Relaxed surfaces of AuTi3Re2Hg (P4/mmm)

Miller indices refer to the conventional cell with roughly a = 3.2 Å, c = 22.3 Å. A slab's termination, or an adsorbate's site, needn't be the most stable one. Unless it was free, the lattice is the bulk crystal's, which may come from another functional.

A (001) slab (2 Au, 2 Hg, 4 Re and 6 Ti atoms), relaxed in r2SCAN with the first 8 atoms held:
14
Lattice="3.182 0 0 0 3.182 0 0 0 35.3882" pbc="T T F"
Ti 0 0 12.115
Re 1.591 1.591 13.672
Ti 0 0 15.061
Au 1.591 1.591 16.762
Ti 0 0 18.463
Re 1.591 1.591 19.852
Ti 0 0 21.409
Re 1.591 1.591 22.985
Hg 1.591 1.591 7.231
Ti 0 0 9.146
Re 1.591 1.591 10.546
Ti 0 0 24.355
Hg 1.591 1.591 26.298
Au 0 0 28.072

A (001) slab (4 Au, 4 Hg, 8 Re and 12 Ti atoms), relaxed in r2SCAN:
28
Lattice="3.182 0 0 0 6.3639 0 0 0 37.2524" pbc="T T F"
Au 0 0 7.685
Hg 1.591 1.756 9.124
Hg 1.591 4.608 9.124
Ti 0 0 11.027
Ti 0 3.182 11.03
Re 1.591 1.588 12.406
Re 1.591 4.776 12.406
Ti 0 0 13.976
Ti 0 3.182 13.98
Re 1.591 1.591 15.537
Re 1.591 4.773 15.537
Ti 0 0 16.924
Ti 0 3.182 16.924
Au 1.591 1.591 18.626
Au 1.591 4.773 18.626
Ti 0 0 20.328
Ti 0 3.182 20.328
Re 1.591 1.591 21.715
Re 1.591 4.773 21.715
Ti 0 0 23.272
Ti 0 3.182 23.277
Re 1.591 1.594 24.846
Re 1.591 4.77 24.846
Ti 0 0 26.222
Ti 0 3.182 26.225
Hg 1.591 1.426 28.128
Hg 1.591 4.938 28.128
Au 0 3.182 29.567

A (001) slab with H added as an adsorbate (8 Au, 1 H, 8 Hg, 16 Re and 24 Ti atoms), relaxed in r2SCAN with the first 28 atoms held:
57
Lattice="6.3639 0 0 0 6.3639 0 0 0 35.3882" pbc="T T F"
Hg 1.591 1.591 5.983
Hg 4.773 1.591 5.983
Hg 1.591 4.773 5.983
Hg 4.773 4.773 5.983
Ti 0 0 7.896
Ti 3.182 0 7.896
Ti 0 3.182 7.896
Ti 3.182 3.182 7.896
Re 1.591 1.591 9.296
Re 4.773 1.591 9.296
Re 1.591 4.773 9.296
Re 4.773 4.773 9.296
Ti 0 0 10.865
Ti 3.182 0 10.865
Ti 0 3.182 10.865
Ti 3.182 3.182 10.865
Re 1.591 1.591 12.422
Re 4.773 1.591 12.422
Re 1.591 4.773 12.422
Re 4.773 4.773 12.422
Ti 0 0 13.811
Ti 3.182 0 13.811
Ti 0 3.182 13.811
Ti 3.182 3.182 13.811
Au 1.591 1.591 15.512
Au 4.773 1.591 15.512
Au 1.591 4.773 15.512
Au 4.773 4.773 15.512
Ti 0 0 17.198
Ti 3.182 0 17.198
Ti 0.002 3.182 17.197
Ti 3.18 3.182 17.197
Re 1.591 1.59 18.589
Re 4.773 1.592 18.593
Re 1.591 4.774 18.589
Re 4.773 4.772 18.593
Ti 3.19 0 20.144
Ti 6.356 0 20.144
Ti 3.188 3.182 20.146
Ti 6.358 3.182 20.146
Re 1.591 1.594 21.701
Re 4.773 1.591 21.733
Re 1.591 4.77 21.701
Re 4.773 4.773 21.733
Ti 0.042 0 23.084
Ti 3.14 0 23.084
Ti 0.02 3.182 23.092
Ti 3.162 3.182 23.092
Hg 4.773 1.501 24.96
Hg 4.773 4.863 24.96
Hg 1.591 1.576 25.055
Hg 1.591 4.788 25.055
Au 3.308 3.182 26.69
Au 6.238 3.182 26.69
Au 3.243 0 26.944
Au 6.303 0 26.944
H 1.591 0 27.669

A (001) slab (8 Au, 8 Hg, 16 Re and 24 Ti atoms), relaxed in r2SCAN with the first 28 atoms held:
56
Lattice="6.3639 0 0 0 6.3639 0 0 0 35.3882" pbc="T T F"
Hg 1.591 1.591 5.983
Hg 4.773 1.591 5.983
Hg 1.591 4.773 5.983
Hg 4.773 4.773 5.983
Ti 0 0 7.896
Ti 3.182 0 7.896
Ti 0 3.182 7.896
Ti 3.182 3.182 7.896
Re 1.591 1.591 9.296
Re 4.773 1.591 9.296
Re 1.591 4.773 9.296
Re 4.773 4.773 9.296
Ti 0 0 10.865
Ti 3.182 0 10.865
Ti 0 3.182 10.865
Ti 3.182 3.182 10.865
Re 1.591 1.591 12.422
Re 4.773 1.591 12.422
Re 1.591 4.773 12.422
Re 4.773 4.773 12.422
Ti 0 0 13.811
Ti 3.182 0 13.811
Ti 0 3.182 13.811
Ti 3.182 3.182 13.811
Au 1.591 1.591 15.512
Au 4.773 1.591 15.512
Au 1.591 4.773 15.512
Au 4.773 4.773 15.512
Ti 0 3.18 17.195
Ti 3.182 3.18 17.195
Ti 0 6.362 17.195
Ti 3.181 6.362 17.195
Re 1.59 1.588 18.588
Re 4.772 1.588 18.588
Re 1.59 4.77 18.588
Re 4.772 4.77 18.588
Ti 0.002 3.178 20.139
Ti 3.177 3.178 20.139
Ti 0.003 6.359 20.14
Ti 3.177 6.36 20.141
Re 1.589 1.586 21.715
Re 4.771 1.586 21.704
Re 1.589 4.767 21.715
Re 4.772 4.767 21.705
Ti 3.197 3.175 23.079
Ti 6.345 3.175 23.079
Ti 3.195 6.358 23.077
Ti 6.347 6.358 23.077
Hg 1.589 1.588 24.978
Hg 1.59 4.765 24.972
Hg 4.772 1.584 25.06
Hg 4.771 4.769 25.054
Au 0.052 3.182 26.784
Au 3.127 3.18 26.784
Au 0.055 6.354 26.786
Au 3.123 6.356 26.786
